Relaxed point defects in Bi2CdO4 (I41/amd)

Each is one defect in a periodic cell, named by the atoms that it adds and removes. Nearby atoms may have rearranged, and its site needn't be the most stable one. Unless it was free, the lattice is the bulk crystal's, which may come from another functional.

O in place of one Bi atom (Bi31Cd16O65, charge +1), loosely relaxed in r2SCAN:
112
Lattice="-7.2884 -7.2884 -4.6655 7.2884 -7.2884 4.6655 -14.5768 0 9.331" pbc="T T T"
O -7.151 -5.989 -2.084
O -7.361 -7.293 -1.937
O -6.119 -5.569 -1.36
O -4.488 -8.469 -1.305
O -10.185 -8.417 -1.258
O -2.006 -6.624 -1.074
Bi -2.414 -8.783 -1.022
O -3.622 -3.725 -0.963
Bi -5.39 -10.954 -0.294
O -3.336 -10.945 -0.032
Cd -9.023 -7.14 0.149
Bi -5.32 -3.611 0.217
Cd -5.434 -7.3 0.295
O -2.762 -8.013 1.042
O -8.921 -9.381 1.154
O -5.654 -9.438 1.209
O -12.089 -8.075 1.172
Bi -2.173 -5.984 1.223
O -4.407 -5.535 1.212
Bi -2.33 -1.31 1.202
O -5.656 -12.389 1.252
Bi -12.44 -5.975 1.318
O -10.286 -5.641 1.285
O -4.363 -1.99 1.297
O -7.285 -7.048 1.55
Bi 0.016 -8.984 2.034
O -0.167 -6.914 2.14
Cd -10.816 -9.262 2.513
Bi -7.296 -12.979 2.638
Cd -3.751 -12.605 2.579
Cd -3.767 -9.218 2.553
Bi -7.313 -8.852 2.606
O -14.51 -6.968 2.567
O -17.301 -6.033 3.428
O -2.864 -6.047 3.402
O 2.655 -6.023 3.368
O -1.639 -12.521 3.518
O -13.015 -9.354 3.541
O -1.548 -9.247 3.502
O -11.721 -6.039 3.469
O 1.47 -9.134 3.557
O 5.111 -8.045 3.608
O -9.32 -7.92 3.585
O -5.297 -7.892 3.597
Bi -9.625 -5.774 3.609
Bi -4.95 -5.761 3.611
Bi 4.767 -5.848 3.614
O -5.328 -13.899 3.69
Bi -4.947 -1.5 3.764
O -10.629 -10.949 3.955
O -3.93 -10.887 3.996
Bi -12.582 -3.651 4.406
Bi -1.996 -3.624 4.377
Cd -16.161 -7.374 4.762
Cd -12.86 -7.379 4.779
Cd -1.685 -7.322 4.792
O -4.022 -3.56 4.841
Bi -2.065 -10.888 4.943
O -10.564 -3.633 4.891
Bi -12.448 -10.947 4.979
Cd 1.83 -7.333 4.951
O 4.161 -6.688 5.655
O -19.267 -6.491 5.719
Bi -19.56 -8.56 5.805
O -9.616 -6.44 5.772
O -4.864 -6.42 5.773
O -16.029 -5.163 5.807
O -1.637 -5.133 5.831
O -9.617 -0.841 5.769
Bi -9.395 -13.314 5.922
O -11.526 -13.02 5.923
O -17.487 -8.892 5.891
O -11.517 -8.833 5.907
O -2.974 -8.812 5.937
Bi -9.371 -8.544 5.925
O -12.908 -5.166 5.867
O -12.948 -2.137 5.88
Bi -5.138 -8.526 5.958
O 0.026 -7.484 6.234
O -14.513 -7.571 6.267
Bi -7.252 -5.585 6.737
Bi -7.247 -1.697 6.743
Cd -17.982 -5.365 6.985
O -7.235 -7.62 7.146
Cd -10.95 -5.301 7.103
Cd -10.945 -2.008 7.081
Cd -3.552 -5.33 7.154
Bi -14.497 -5.754 7.291
O -10.037 -8.547 8.101
O -4.456 -8.504 8.118
Bi -12.151 -8.79 8.188
Bi -2.351 -8.77 8.24
O -12.401 -6.661 8.198
O -2.049 -6.638 8.24
O -8.776 -5.281 8.213
O -5.748 -5.258 8.229
O -8.749 -2.075 8.204
O -12.392 -0.661 8.225
Bi -12.121 -13.074 8.28
O -11.145 -3.645 8.619
Bi -9.15 -10.925 9.02
O -11.159 -10.951 9.532
Cd -8.934 -7.214 9.471
Cd -5.578 -7.206 9.494
Bi -9.322 -3.671 9.636
O -12.248 -8.143 10.389
O -8.826 -9.424 10.517
Bi -12.447 -6.021 10.508
O -10.284 -5.781 10.63
O -7.266 -7.03 10.955
Cd -10.868 -9.285 11.639
Bi -7.254 -8.851 11.956

O in place of one Bi atom (Bi31Cd16O65, charge +3), loosely relaxed in r2SCAN:
112
Lattice="-7.2884 -7.2884 -4.6655 7.2884 -7.2884 4.6655 -14.5768 0 9.331" pbc="T T T"
Bi -7.177 -5.756 -2.621
O -7.179 -7.582 -1.635
O -4.295 -8.953 -1.306
Bi -2.185 -8.604 -1.23
O -5.632 -5.129 -1.243
O -2.451 -6.512 -1.061
O -3.351 -3.475 -0.359
Bi -5.253 -10.942 -0.27
Cd -5.465 -7.373 -0.182
Cd -8.689 -7.241 0.01
Bi -5.366 -3.563 0.285
O -3.384 -10.952 0.646
Bi -2.471 -1.522 0.872
O -8.842 -9.297 1.009
O -2.303 -13.933 1.052
O -5.776 -9.305 1.106
O -2.23 -8.041 1.123
O -5.731 -12.596 1.239
O -12.868 -7.926 1.193
O -4.511 -6.006 1.244
Bi -2.391 -5.929 1.165
O -10.279 -6.287 1.253
Bi -12.306 -5.848 1.357
Bi -0.071 -8.856 2.027
Cd -11.056 -9.154 2.089
O -7.462 -6.981 2.111
Cd -3.536 -12.548 2.251
Cd -3.686 -9.335 2.319
Bi -14.559 -8.518 2.324
Bi -7.327 -9.011 2.565
O -0.09 -7.006 2.98
O -4.437 -0.88 3.294
O -12.975 -9.485 3.401
O 1.518 -9.396 3.438
O -14.531 -6.816 3.427
Bi -9.482 -6.108 3.409
Bi -5.169 -6.036 3.436
O -11.702 -5.83 3.428
O 2.899 -5.831 3.414
O -4.664 -14.163 3.507
O -1.454 -12.514 3.498
O -1.608 -9.45 3.453
O 4.98 -8.086 3.504
Bi 5.008 -5.92 3.54
O -3.021 -5.849 3.455
O -3.154 -1.219 3.473
O -9.739 -8.202 3.572
O -5.121 -8.147 3.583
O -3.955 -11.127 4.031
Bi -2.161 -3.709 4.41
Bi -12.496 -3.549 4.413
O -10.613 -11.165 4.466
Cd -1.727 -7.281 4.582
Cd 1.526 -7.242 4.59
Bi -2.063 -10.961 4.867
Cd -12.877 -7.127 4.928
Cd -16.253 -7.019 4.857
Bi -12.629 -10.937 4.973
O -10.624 -3.58 5.312
O -3.947 -3.642 5.445
Bi -9.612 -12.973 5.638
Bi -19.417 -8.77 5.655
O 2.744 -8.711 5.718
O -19.592 -6.618 5.73
O -9.537 -6.588 5.701
O -8.838 -0.673 5.693
Bi -9.641 -8.707 5.821
O -2.948 -8.718 5.811
O -5.121 -6.564 5.772
O -12.997 -2.005 5.811
O -11.772 -8.742 5.901
Bi -5.092 -8.66 5.906
O -17.304 -8.645 5.862
O -13.028 -5.064 5.932
O -1.542 -5.142 5.851
O -16.106 -5.019 5.973
O -0.337 -7.637 6.435
O -14.604 -7.461 6.632
Bi -7.29 -5.688 6.701
Cd -10.747 -1.951 6.841
Cd -18.244 -5.185 6.935
Cd -10.867 -5.181 6.974
Cd -3.745 -5.241 7.014
Bi -0.062 -5.755 7.246
Bi -14.533 -5.529 7.386
O -7.262 -7.588 7.562
Bi -2.14 -8.62 7.892
O -8.756 -2.318 7.945
Bi -12.227 -13.262 8.117
O -10.126 -12.967 8.102
O -10.214 -8.69 8.097
O -4.332 -8.731 8.06
Bi -12.33 -8.584 8.22
O -12.253 -6.457 8.229
O -2.381 -6.526 8.234
O -8.866 -5.272 8.156
O -5.757 -5.193 8.187
O -12.037 -0.791 8.186
O -11.147 -3.585 8.874
Bi -9.303 -10.858 9.061
Cd -8.872 -7.297 9.311
Cd -5.693 -7.312 9.261
Bi -9.225 -3.743 9.612
O -11.199 -10.855 9.946
O -12.38 -7.934 10.437
Bi -12.225 -5.812 10.448
O -8.804 -9.28 10.494
O -4.319 -6.19 10.599
O -10.106 -5.829 10.578
O -7.248 -6.935 11.149
Cd -11.008 -9.3 11.59
Bi -7.253 -8.858 11.9

O in place of one Bi atom (Bi31Cd16O65, charge -1), loosely relaxed in r2SCAN:
112
Lattice="-7.2884 -7.2884 -4.6655 7.2884 -7.2884 4.6655 -14.5768 0 9.331" pbc="T T T"
Bi -7.238 -5.678 -2.59
Cd -3.669 -5.287 -2.349
O -7.345 -7.554 -1.696
O -10.326 -8.318 -1.322
O -4.464 -8.712 -1.247
O -5.723 -5.237 -1.155
Bi -2.359 -8.716 -1.099
O -2.277 -6.585 -1.1
O -3.335 -3.769 -0.632
Bi -5.292 -10.958 -0.268
Cd -5.726 -7.3 -0.001
Cd -8.882 -7.161 0.043
Bi -5.221 -3.579 0.263
O -3.36 -10.838 0.502
O -4.329 -1.526 0.843
O -2.249 -13.775 0.995
O -8.888 -9.248 1.103
O -2.325 -8.033 1.102
Bi -2.35 -5.908 1.098
Bi -2.318 -1.315 1.109
O -5.628 -12.499 1.217
O -5.794 -9.407 1.16
Bi -12.245 -5.935 1.242
O -4.447 -5.937 1.262
O -10.126 -5.815 1.345
O -12.453 -7.949 1.482
O -7.253 -6.978 1.818
Bi -0.015 -8.897 1.994
Bi -14.499 -8.875 2.056
Cd -3.542 -12.471 2.269
Cd -3.696 -9.32 2.327
Cd -10.982 -9.299 2.394
Bi -7.351 -8.905 2.585
O 0.057 -7 2.841
O -14.704 -7.004 2.978
O 1.508 -9.504 3.365
O 2.906 -5.883 3.405
Bi 5.03 -5.948 3.427
O -1.503 -12.409 3.487
O -1.551 -9.337 3.453
O 5.114 -8.064 3.51
Bi -5.055 -5.947 3.477
O -11.692 -5.848 3.503
O -2.925 -5.822 3.452
O -4.454 -0.743 3.477
O -13.137 -9.433 3.622
O -5.077 -8.053 3.581
O -9.538 -8.024 3.597
Bi -9.574 -5.896 3.584
O -4.626 -13.903 3.685
O -3.903 -10.919 4.012
O -10.66 -10.902 4.142
Bi -12.551 -3.681 4.404
Bi -2.187 -3.584 4.444
Cd 1.625 -7.324 4.617
Cd -1.633 -7.245 4.566
Cd -16.2 -7.354 4.689
Cd -13.009 -7.296 4.664
Bi -2.026 -10.859 4.908
Bi -12.548 -10.96 5.006
O -10.649 -3.697 5.249
O -3.946 -3.681 5.5
O -19.631 -6.581 5.746
O -9.558 -0.797 5.708
Bi -19.581 -8.696 5.809
Bi -9.591 -8.664 5.829
Bi -5.02 -8.631 5.843
O -9.536 -6.549 5.817
O -5.055 -6.529 5.783
O -16.144 -5.232 5.841
O -1.432 -5.041 5.817
O -13.012 -2.121 5.833
Bi -9.547 -13.281 5.892
O -11.669 -13.236 5.909
O -17.478 -8.742 5.919
O -11.699 -8.674 5.91
O -2.907 -8.659 5.862
O -13.065 -5.189 5.856
O -0.072 -7.543 6.169
O -14.578 -7.607 6.407
Bi -7.273 -5.679 6.76
Cd -10.948 -5.267 7.025
Cd -10.91 -2.097 6.98
Cd -3.648 -5.262 7.073
Bi 0.019 -5.763 7.198
Bi -14.607 -5.727 7.28
Bi -14.569 -1.657 7.267
O -7.266 -7.586 7.6
Bi -12.304 -13.278 8.143
O -10.187 -13.225 8.105
O -10.165 -8.729 8.096
O -4.389 -8.684 8.086
Bi -2.282 -8.643 8.13
O -8.872 -2.146 8.129
Bi -12.278 -8.675 8.17
O -12.346 -6.564 8.227
O -2.191 -6.528 8.189
O -8.828 -5.217 8.182
O -5.747 -5.207 8.223
O -12.31 -0.812 8.225
O -11.23 -3.687 8.767
Bi -9.32 -10.983 9.059
Cd -8.87 -7.332 9.32
Cd -5.684 -7.322 9.343
Bi -9.313 -3.645 9.588
O -11.217 -10.961 9.9
O -12.302 -8.086 10.419
O -8.812 -9.436 10.484
Bi -12.289 -5.97 10.493
O -10.174 -5.968 10.533
O -7.262 -7.041 11.089
Cd -10.915 -9.38 11.67

O in place of one Bi atom (Bi31Cd16O65, charge -3), relaxed in r2SCAN:
112
Lattice="-7.2884 -7.2884 -4.6655 7.2884 -7.2884 4.6655 -14.5768 0 9.331" pbc="T T T"
Cd -3.59 -5.22 -2.114
O -7.298 -7.97 -1.805
O -7.226 -9.445 -1.66
O -5.623 -5.112 -1.19
O -4.468 -8.466 -1.132
O -2.111 -6.613 -1.008
Bi -2.377 -8.801 -0.923
O -3.27 -3.532 -0.564
Bi -5.366 -10.724 -0.322
Cd -8.968 -7.097 -0.074
Cd -5.792 -7.029 -0.042
Bi -5.203 -3.675 0.265
O -3.349 -10.643 0.392
O -2.436 -13.665 0.979
O -12.376 -8.105 1.019
O -5.646 -12.324 1.181
O -8.913 -9.312 1.153
O -5.763 -9.319 1.218
O -2.303 -8.068 1.212
Bi -12.496 -6.006 1.222
O -4.309 -1.296 1.227
Bi -2.157 -1.165 1.249
Bi -2.198 -5.954 1.25
O -10.335 -5.821 1.299
O -4.312 -5.767 1.275
O -7.374 -6.89 1.587
Bi 0.026 -9.009 2.156
Cd -3.65 -12.391 2.315
Cd -10.99 -9.291 2.267
O -14.635 -6.885 2.3
Cd -3.719 -9.259 2.417
Cd 3.756 -9.248 2.473
Bi -7.212 -12.864 2.586
Bi -7.365 -8.731 2.552
O 0.041 -7.033 2.838
O 2.912 -5.941 3.335
O -17.341 -6.031 3.407
O -11.882 -6.028 3.436
Bi -5.015 -1.292 3.373
O -2.878 -1.304 3.435
O -5.072 -13.763 3.544
O -1.799 -12.421 3.5
O -13.168 -9.289 3.524
O 1.625 -9.321 3.531
O -9.612 -7.99 3.537
O 5.262 -7.91 3.521
O -2.809 -5.983 3.46
Bi -9.759 -5.83 3.544
Bi 5.004 -5.81 3.547
O -1.478 -9.381 3.601
O -16.193 -9.164 3.589
O -5.143 -7.905 3.562
Bi -4.891 -5.764 3.621
O -10.7 -10.846 3.942
O -4.028 -10.621 4.223
Bi -1.976 -3.514 4.329
Bi -12.594 -3.623 4.369
Cd -1.479 -7.271 4.694
Cd 1.683 -7.221 4.658
Cd -13.039 -7.349 4.767
Bi -12.542 -10.94 4.903
Bi -2.089 -11.001 4.971
Cd -16.576 -7.355 5.031
O -10.627 -3.846 4.98
O -3.931 -3.698 5.137
Bi -9.585 -8.657 5.741
Bi -4.949 -8.642 5.735
O -18.871 -6.619 5.673
O -9.712 -0.798 5.729
O -9.624 -6.551 5.755
O -4.931 -6.479 5.762
O -13.072 -5.147 5.845
O -1.444 -5.075 5.797
Bi -9.464 -13.275 5.908
O -11.685 -8.805 5.887
O -2.854 -8.535 5.935
O -12.937 -2.12 5.852
O -11.648 -13.031 5.955
Bi -19.723 -8.536 6.03
O -16.22 -5.052 5.966
O -17.633 -9.154 6.08
O -14.695 -7.513 6.262
O 0.122 -7.465 6.364
Bi -7.238 -5.706 6.676
Bi -7.404 -1.653 6.71
Cd -10.975 -5.264 6.978
Cd -3.525 -5.209 6.971
Cd -11.025 -1.934 7.125
Bi -14.608 -5.704 7.299
O -7.241 -7.58 7.544
O -10.076 -8.662 8.027
O -8.777 -5.134 8.043
O -4.411 -8.7 8.096
Bi -2.306 -8.636 8.142
O -5.713 -5.186 8.105
O -12.365 -6.632 8.2
O -2.152 -6.527 8.221
Bi -12.154 -13.109 8.304
Bi -12.167 -8.799 8.263
O -12.536 -0.672 8.266
O -11.177 -3.671 8.581
Bi -9.215 -10.898 9.045
Cd -8.863 -7.23 9.266
Cd -5.584 -7.23 9.336
O -11.252 -10.905 9.424
Bi -9.336 -3.639 9.576
O -12.132 -8.109 10.416
O -8.909 -9.371 10.493
Bi -12.269 -5.987 10.456
O -10.167 -5.783 10.454
O -7.257 -7.016 10.884
Bi -7.265 -8.812 11.922

O in place of one Bi atom (Bi31Cd16O65, charge -5), loosely relaxed in r2SCAN:
112
Lattice="-7.2884 -7.2884 -4.6655 7.2884 -7.2884 4.6655 -14.5768 0 9.331" pbc="T T T"
Cd -3.655 -5.31 -2.109
O -10.143 -8.475 -1.261
O -4.512 -8.425 -1.129
O -5.664 -5.211 -1.136
Bi -2.432 -8.779 -0.852
O -2.125 -6.567 -0.943
O -3.341 -3.563 -0.59
Bi -5.364 -10.641 -0.417
Cd -9.144 -7.04 0.03
Cd -5.643 -7.034 0.152
Bi -5.274 -3.662 0.246
O 0.063 -0.654 0.378
O -3.257 -10.524 0.595
O -2.498 -13.776 0.906
O -12.363 -8.018 1.049
Bi -2.094 -1.262 1.035
O -5.64 -12.309 1.088
O -9.018 -9.303 1.179
O -5.773 -9.298 1.233
O -4.41 -1.336 1.187
O -2.358 -7.952 1.281
Bi -12.508 -5.943 1.272
Bi -2.238 -5.859 1.31
O -10.363 -5.684 1.368
O -4.336 -5.611 1.374
O -7.433 -6.908 1.508
Cd -3.581 -12.336 2.148
Bi -0.024 -8.955 2.108
Cd -11.051 -9.346 2.257
Bi -7.149 -12.743 2.531
Cd -3.754 -9.194 2.462
Bi -7.399 -8.728 2.524
O -14.524 -6.91 2.534
O 0.08 -7 2.855
O 2.953 -5.97 3.297
Bi -4.989 -1.17 3.292
O 1.586 -9.381 3.425
O 5.085 -8.071 3.445
O -17.355 -6.049 3.449
O -0.03 -2.706 3.442
O -5.024 -13.642 3.545
O -1.859 -12.394 3.513
O -13.122 -9.35 3.523
O -9.672 -7.959 3.521
O -11.877 -5.962 3.485
O -2.84 -6.045 3.504
Bi 5.067 -5.957 3.475
O -16.123 -9.256 3.573
O -1.455 -9.334 3.619
O -5.243 -7.862 3.636
Bi -9.773 -5.805 3.62
Bi -4.866 -5.659 3.831
O -10.67 -10.802 4.082
Bi -1.948 -3.407 4.234
O -4.028 -10.483 4.335
Bi -12.578 -3.554 4.414
Cd 1.715 -7.224 4.617
Cd -13.134 -7.296 4.698
Cd -1.427 -7.205 4.715
Bi -12.557 -10.931 4.957
Bi -2.069 -10.945 4.975
Cd -16.582 -7.41 5.038
O -10.627 -3.83 5.126
O -4.086 -3.796 5.279
Bi -9.663 -8.692 5.685
Bi -4.907 -8.669 5.739
O -18.921 -6.728 5.681
O -1.375 -5.003 5.732
Bi -19.772 -8.674 5.803
O -9.601 -6.574 5.775
O -9.557 -0.774 5.752
O -11.75 -8.712 5.874
O -4.89 -6.509 5.873
O -13.113 -5.085 5.865
O -12.897 -2.057 5.864
Bi -9.486 -13.25 5.951
O -11.63 -13.076 5.975
O -2.803 -8.482 5.951
O -16.264 -5.083 5.982
O -17.488 -9.183 6.124
O -14.691 -7.49 6.272
O 0.134 -7.405 6.43
Bi -7.341 -1.637 6.699
Bi -7.213 -5.756 6.761
Cd -10.972 -5.312 7.019
Cd -3.478 -5.153 6.996
Cd -10.884 -2.095 7.003
Bi -14.642 -5.676 7.307
Bi -14.528 -1.522 7.466
O -7.194 -7.604 7.703
O -10.118 -8.701 8.01
O -4.314 -8.71 8.143
Bi -2.223 -8.541 8.108
O -8.773 -5.196 8.079
Bi -12.215 -8.761 8.23
O -12.39 -6.625 8.183
O -5.707 -5.189 8.195
O -12.267 -0.838 8.225
Bi -12.186 -13.261 8.344
O -2.161 -6.439 8.266
O -11.138 -3.708 8.634
Bi -9.251 -10.914 9.068
Cd -8.831 -7.328 9.336
Cd -5.586 -7.272 9.418
O -11.269 -10.897 9.584
Bi -9.29 -3.654 9.622
O -12.215 -8.095 10.385
O -10.143 -5.869 10.445
O -8.869 -9.39 10.471
Bi -12.257 -5.974 10.485
O -7.256 -6.989 11.104
Cd -10.904 -9.412 11.642

O in place of one Bi atom (Bi31Cd16O65, charge +2, atomic moments summing to 0.9 μB), loosely relaxed in r2SCAN:
112
Lattice="-7.2884 -7.2884 -4.6655 7.2884 -7.2884 4.6655 -14.5768 0 9.331" pbc="T T T"
Bi -7.18 -5.759 -2.617
Cd -3.68 -5.165 -2.352
O -7.232 -7.613 -1.677
O -4.302 -8.926 -1.3
Bi -2.2 -8.628 -1.18
O -5.675 -5.223 -1.197
O -2.385 -6.523 -1.094
O -3.332 -3.652 -0.451
Bi -5.258 -10.976 -0.258
Cd -5.53 -7.39 -0.179
Cd -8.714 -7.263 -0.019
Bi -5.305 -3.551 0.272
O -3.405 -10.944 0.684
Bi -2.423 -1.489 0.878
O -2.265 -13.917 1.019
O -8.862 -9.294 1.016
O -5.811 -9.331 1.11
O -2.257 -8.018 1.097
Bi -2.423 -5.893 1.099
O -5.726 -12.612 1.218
O -12.946 -7.892 1.211
Bi -12.286 -5.8 1.243
O -10.3 -6.393 1.265
O -4.519 -6.057 1.256
Bi -0.056 -8.86 2.009
Cd -11.099 -9.09 2.052
O -7.458 -6.989 2.097
Cd -3.527 -12.569 2.283
Cd -3.698 -9.313 2.293
Bi -14.59 -8.494 2.361
Bi -7.362 -9.013 2.565
O -0.047 -7.049 3.036
O 1.509 -9.512 3.346
O -12.982 -9.451 3.423
O -1.643 -9.469 3.413
Bi -9.513 -6.1 3.398
Bi -5.161 -6.048 3.432
O -11.711 -5.772 3.388
O 2.93 -5.815 3.41
O -1.479 -12.518 3.489
O 5.013 -8.085 3.478
O -14.592 -6.815 3.491
Bi 5.041 -5.931 3.523
O -3.02 -5.819 3.458
O -3.232 -1.135 3.46
O -4.536 -0.836 3.522
O -4.765 -14.065 3.579
O -9.769 -8.194 3.572
O -5.096 -8.16 3.594
O -3.96 -11.204 4.186
Bi -2.196 -3.693 4.402
Bi -12.49 -3.548 4.401
O -10.607 -11.128 4.498
Cd -1.72 -7.261 4.571
Cd 1.594 -7.277 4.592
Bi -2.018 -10.947 4.875
Cd -12.862 -7.098 4.9
Cd -16.287 -7.02 4.923
Bi -12.627 -10.914 4.98
O -10.623 -3.581 5.31
O -3.968 -3.621 5.461
O 2.818 -8.77 5.593
Bi -9.612 -12.966 5.671
Bi -19.401 -8.781 5.665
O -19.552 -6.627 5.73
O -9.522 -6.583 5.692
O -8.905 -0.646 5.747
Bi -9.643 -8.707 5.802
O -2.921 -8.71 5.812
O -5.101 -6.559 5.779
O -1.541 -5.119 5.837
O -12.987 -1.989 5.798
O -17.288 -8.699 5.863
O -11.77 -8.711 5.898
Bi -5.072 -8.654 5.914
O -13.021 -5.044 5.93
O -16.094 -5.01 5.976
O -0.35 -7.624 6.444
O -14.558 -7.46 6.637
Bi -7.279 -5.682 6.699
Cd -10.742 -1.921 6.805
Cd -10.854 -5.169 6.965
Cd -3.734 -5.218 7.021
Bi -0.054 -5.738 7.236
Bi -14.53 -5.528 7.385
O -7.236 -7.581 7.561
Bi -2.12 -8.584 7.893
O -8.759 -2.399 7.889
Bi -12.229 -13.274 8.138
O -10.13 -12.988 8.108
O -10.211 -8.704 8.089
O -4.307 -8.706 8.063
Bi -12.326 -8.569 8.205
O -2.365 -6.493 8.244
O -12.223 -6.447 8.226
O -8.857 -5.291 8.153
O -5.75 -5.166 8.186
O -12.025 -0.804 8.189
O -11.153 -3.625 8.919
Bi -9.301 -10.869 9.051
Cd -8.861 -7.311 9.295
Cd -5.682 -7.294 9.262
Bi -9.212 -3.759 9.612
O -11.192 -10.865 9.941
O -12.372 -7.93 10.434
Bi -12.197 -5.803 10.431
O -8.78 -9.284 10.468
O -4.329 -6.158 10.603
O -10.084 -5.842 10.562
O -7.237 -6.933 11.164
Cd -10.995 -9.308 11.588
Bi -7.246 -8.866 11.891

O in place of one Bi atom (Bi31Cd16O65, charge -2, atomic moments summing to 0.9 μB), loosely relaxed in r2SCAN:
112
Lattice="-7.2884 -7.2884 -4.6655 7.2884 -7.2884 4.6655 -14.5768 0 9.331" pbc="T T T"
Cd -3.452 -5.251 -2.045
O -7.256 -9.284 -1.754
O -7.182 -7.937 -1.785
O -4.41 -8.45 -1.224
O -5.486 -5.224 -1.241
O -1.97 -6.616 -0.952
Bi -2.344 -8.806 -0.936
O -3.329 -3.409 -0.509
Bi -5.349 -10.843 -0.3
Cd -8.949 -7.182 -0.106
O -3.284 -10.877 0.045
Cd -5.579 -7.072 0.071
Bi -5.305 -3.722 0.216
O -2.772 -13.845 0.961
Bi -2.453 -1.385 0.988
O -8.922 -9.348 1.09
O -12.307 -8.119 1.085
O -5.646 -12.357 1.192
O -5.615 -9.341 1.197
O -2.497 -8.123 1.188
Bi -12.466 -6.002 1.204
O -10.295 -5.885 1.254
O -4.298 -5.656 1.342
O -4.533 -1.508 1.25
Bi -2.145 -6.032 1.375
O -7.306 -6.981 1.521
Bi -0.06 -9.042 2.1
Cd -10.893 -9.218 2.343
O -14.598 -6.85 2.286
Cd -3.69 -12.542 2.453
Bi -7.306 -8.801 2.526
Bi -7.277 -12.901 2.578
Cd -3.779 -9.198 2.614
O -0.132 -7.032 2.66
O 2.743 -5.938 3.332
O -11.805 -5.981 3.433
O -2.912 -1.369 3.386
O -1.677 -12.504 3.476
O 1.535 -9.326 3.463
O -13.136 -9.229 3.54
O -9.408 -7.95 3.51
O 5.069 -7.947 3.486
O -2.891 -6.142 3.496
Bi -9.687 -5.842 3.481
Bi -5.019 -1.426 3.511
O -5.2 -13.877 3.584
O -1.54 -9.393 3.586
O -16.135 -9.186 3.555
O -5.332 -7.897 3.647
Bi 4.844 -5.771 3.642
Bi -4.954 -5.744 3.615
O -10.724 -10.871 3.854
O -4.004 -10.89 4.056
Bi -2.02 -3.551 4.3
Bi -12.588 -3.582 4.419
Cd 1.638 -7.283 4.682
Cd -1.589 -7.365 4.762
Cd -12.893 -7.315 4.818
Bi -2.1 -11.09 4.93
Bi -12.505 -10.874 4.927
Cd -16.414 -7.328 4.952
O -4.006 -3.723 4.955
O -10.639 -3.602 5.1
O -18.707 -6.613 5.653
O -9.672 -6.46 5.685
O -9.731 -0.703 5.744
O -4.985 -6.4 5.808
O -13.016 -5.125 5.847
O -1.53 -5.071 5.8
Bi -9.383 -13.21 5.912
O -11.57 -8.814 5.901
Bi -19.53 -8.532 5.912
Bi -9.399 -8.536 5.867
Bi -5.158 -8.516 5.939
O -13.022 -2.087 5.896
O -11.569 -12.875 6.023
O -17.483 -9.119 6.029
O -3 -8.609 5.988
O -16.144 -5.008 6.008
O -14.606 -7.491 6.27
O 0.042 -7.467 6.293
Bi -7.251 -5.573 6.667
Bi -7.341 -1.629 6.701
O -7.313 -7.63 7.006
Cd -10.959 -5.224 6.999
Cd -3.54 -5.226 6.986
Cd -10.989 -1.965 7.061
Bi -14.537 -5.701 7.341
O -9.933 -13.195 8.093
O -10.015 -8.552 8.058
O -8.813 -5.282 8.103
Bi -12.129 -8.756 8.209
Bi -2.383 -8.623 8.168
O -4.509 -8.503 8.172
O -12.355 -6.612 8.163
O -2.11 -6.515 8.207
O -5.815 -5.251 8.23
O -12.417 -0.594 8.213
Bi -12.049 -13.046 8.347
O -11.148 -3.619 8.606
Bi -9.136 -10.879 9.09
Cd -8.943 -7.168 9.424
O -11.154 -10.808 9.56
Cd -5.51 -7.122 9.565
Bi -9.296 -3.649 9.581
O -12.183 -8.069 10.376
O -8.842 -9.314 10.517
Bi -12.352 -5.965 10.467
O -10.255 -5.674 10.523
O -7.281 -6.938 10.939
Cd -10.907 -9.342 11.66
Bi -7.291 -8.746 11.972
